Relaxed structures: I41/amd WB(112) on Fm-3m Au(100)

2 cells of WB(112) on 9 of Au(100), with [1-10] along [011]; the film is strained by +0.2% and −1.3% in the plane and +0.4% along its normal. The learned potential PET-MAD placed the film on the substrate, for up to three pairs of terminations. DFT then relaxed up to 6 Å on each side of the interface, with the rest of the substrate held and the rest of the film rigid, and the same atoms of each slab alone.

The interface (54 Au, 48 B and 48 W atoms), relaxed in r2SCAN+rVV10:
150
Lattice="8.722 0 0 0 8.722 0 0 0 38.4" pbc="T T F"
Au 1.456 1.448 7.288
Au 4.364 1.448 7.288
Au 7.271 1.448 7.288
Au 1.456 4.355 7.288
Au 4.364 4.355 7.288
Au 7.271 4.355 7.288
Au 1.456 7.262 7.288
Au 4.364 7.262 7.288
Au 7.271 7.262 7.288
Au 0.001 2.9 9.325
Au 2.908 2.9 9.325
Au 5.816 2.9 9.325
Au 0.001 5.807 9.325
Au 2.908 5.807 9.325
Au 5.816 5.807 9.325
Au 0.001 8.715 9.325
Au 2.908 8.715 9.325
Au 5.816 8.715 9.325
Au 1.46 1.457 11.393
Au 4.368 1.457 11.393
Au 7.275 1.457 11.393
Au 1.46 4.364 11.393
Au 4.368 4.364 11.393
Au 7.275 4.364 11.393
Au 1.46 7.271 11.393
Au 4.368 7.271 11.393
Au 7.275 7.271 11.393
Au 2.856 0.013 13.409
Au 5.823 0.027 13.394
Au 8.71 2.879 13.426
Au 2.921 2.954 13.425
Au 2.909 5.844 13.434
Au 5.874 5.814 13.435
Au 8.703 8.652 13.45
Au 5.822 2.939 13.492
Au 0.021 5.794 13.487
Au 4.245 1.497 15.404
Au 4.385 7.358 15.367
Au 7.262 1.297 15.476
Au 1.379 1.429 15.463
Au 1.528 4.312 15.492
Au 7.391 4.325 15.536
Au 4.406 4.571 15.538
Au 1.463 7.236 15.605
Au 7.258 7.171 15.62
Au 5.766 2.847 17.282
Au 5.578 0.026 17.497
Au 8.644 2.459 17.619
Au 2.777 0.678 17.672
Au 3.004 3.634 17.718
Au 0.337 5.369 17.719
Au 3.231 6.486 17.697
Au 8.691 8.307 17.731
Au 6.124 5.665 17.77
B 7.535 2.83 19.57
B 4.315 7.206 19.586
B 8.677 7.163 19.613
B 3.206 2.791 19.674
W 1.037 3.454 19.906
W 5.383 3.463 19.908
W 2.109 7.805 19.892
W 6.51 7.802 19.859
B 2.14 1.459 20.13
B 6.493 1.486 20.13
B 1.011 5.818 20.056
B 5.369 5.845 20.091
W 4.325 0.79 20.228
W 7.567 5.155 20.249
W 8.668 0.841 20.285
W 3.19 5.19 20.287
B 5.405 2.196 21.733
B 6.482 6.572 21.73
B 1.035 2.225 21.767
B 2.123 6.59 21.767
W 4.322 7.262 21.943
W 8.686 7.262 21.938
W 3.206 2.89 21.953
W 7.553 2.898 21.95
W 2.137 0.264 22.34
W 6.502 0.258 22.333
W 1.03 4.625 22.345
W 5.382 4.628 22.346
B 4.32 0.926 22.521
B 8.68 0.941 22.547
B 3.203 5.308 22.548
B 7.565 5.3 22.52
B 3.217 1.658 23.885
B 7.575 1.671 23.879
B 4.307 6.037 23.88
B 8.666 6.025 23.879
W 5.388 2.341 24.047
W 6.494 6.703 24.047
W 1.035 2.346 24.058
W 2.129 6.705 24.057
W 3.217 4.067 24.512
W 7.574 4.067 24.511
W 4.31 8.426 24.509
W 8.667 8.427 24.506
B 2.126 0.402 24.696
B 6.487 0.402 24.696
B 1.036 4.763 24.695
B 5.396 4.763 24.695
B 1.036 1.111 26.032
B 5.397 1.111 26.032
B 2.125 5.473 26.03
B 6.486 5.473 26.03
W 3.215 1.799 26.211
W 7.576 1.799 26.211
W 4.306 6.16 26.209
W 8.667 6.16 26.209
W 1.026 3.52 26.654
W 5.387 3.52 26.654
W 2.132 7.88 26.654
W 6.494 7.88 26.654
B 3.211 4.206 26.823
B 7.572 4.206 26.823
B 4.308 8.566 26.822
B 8.669 8.566 26.822
B 3.209 0.577 28.205
B 7.57 0.577 28.205
B 4.307 4.939 28.203
B 8.668 4.939 28.203
W 1.026 1.265 28.365
W 5.387 1.265 28.365
W 2.132 5.628 28.366
W 6.493 5.628 28.366
W 3.195 2.971 28.741
W 7.556 2.971 28.741
W 4.323 7.335 28.741
W 8.684 7.335 28.741
B 1.022 3.664 28.93
B 5.383 3.664 28.93
B 2.133 8.025 28.931
B 6.494 8.025 28.931
W 3.188 0.701 30.454
W 7.549 0.701 30.454
W 4.332 5.063 30.455
W 8.694 5.063 30.455
W 1.021 2.452 30.756
W 5.382 2.452 30.756
W 2.135 6.812 30.757
W 6.496 6.812 30.757
B 0.978 0.077 30.86
B 5.339 0.077 30.86
B 2.178 4.439 30.86
B 6.539 4.439 30.86
B 3.187 3.04 31.086
B 7.548 3.04 31.086
B 4.328 7.4 31.085
B 8.689 7.4 31.085

The strained slab of I41/amd WB(112) alone (48 B and 48 W atoms), relaxed in r2SCAN+rVV10:
96
Lattice="8.722 0 0 0 8.722 0 0 0 25.6" pbc="T T F"
B 3.195 2.847 7.036
B 7.556 2.848 7.036
B 4.303 7.208 7.036
B 8.664 7.209 7.036
B 2.154 1.446 7.239
B 6.515 1.446 7.244
B 0.982 5.807 7.243
B 5.343 5.806 7.24
W 1.025 3.452 7.383
W 5.386 3.453 7.383
W 2.111 7.814 7.383
W 6.472 7.814 7.384
W 4.308 0.823 7.676
W 8.67 0.823 7.676
W 3.189 5.184 7.676
W 7.55 5.184 7.676
B 1.011 2.216 9.2
B 5.372 2.216 9.199
B 2.125 6.577 9.199
B 6.486 6.577 9.199
W 3.181 2.899 9.404
W 7.542 2.899 9.404
W 4.316 7.26 9.404
W 8.677 7.26 9.403
W 2.126 0.242 9.763
W 6.487 0.243 9.762
W 1.01 4.604 9.762
W 5.371 4.604 9.762
B 4.303 0.926 9.939
B 8.664 0.926 9.939
B 3.194 5.287 9.939
B 7.555 5.286 9.939
B 3.204 1.661 11.315
B 7.565 1.661 11.315
B 4.293 6.022 11.314
B 8.654 6.022 11.314
W 1.018 2.34 11.484
W 5.379 2.34 11.484
W 2.118 6.702 11.483
W 6.479 6.702 11.483
W 3.205 4.068 11.953
W 7.566 4.068 11.953
W 4.292 8.429 11.953
W 8.653 8.429 11.953
B 2.114 0.407 12.132
B 6.475 0.407 12.132
B 1.023 4.768 12.131
B 5.384 4.768 12.131
B 1.023 1.117 13.468
B 5.384 1.117 13.468
B 2.113 5.479 13.466
B 6.474 5.479 13.466
W 3.203 1.805 13.647
W 7.563 1.805 13.647
W 4.293 6.165 13.644
W 8.654 6.165 13.644
W 1.014 3.525 14.09
W 5.375 3.525 14.09
W 2.12 7.886 14.09
W 6.481 7.886 14.09
B 3.199 4.211 14.259
B 7.56 4.211 14.259
B 4.296 8.571 14.258
B 8.657 8.571 14.258
B 3.197 0.583 15.641
B 7.558 0.583 15.641
B 4.294 4.944 15.639
B 8.655 4.944 15.639
W 1.013 1.271 15.801
W 5.374 1.271 15.801
W 2.12 5.633 15.802
W 6.481 5.633 15.802
W 3.182 2.976 16.176
W 7.543 2.976 16.176
W 4.31 7.34 16.176
W 8.671 7.34 16.176
B 1.01 3.67 16.366
B 5.371 3.67 16.366
B 2.12 8.03 16.367
B 6.481 8.03 16.367
W 3.175 0.706 17.89
W 7.536 0.706 17.89
W 4.32 5.068 17.89
W 8.681 5.068 17.89
W 1.009 2.457 18.192
W 5.37 2.457 18.192
W 2.123 6.817 18.192
W 6.484 6.817 18.192
B 0.965 0.083 18.295
B 5.326 0.083 18.295
B 2.166 4.444 18.296
B 6.527 4.444 18.296
B 3.175 3.045 18.522
B 7.536 3.045 18.522
B 4.316 7.405 18.521
B 8.677 7.405 18.521
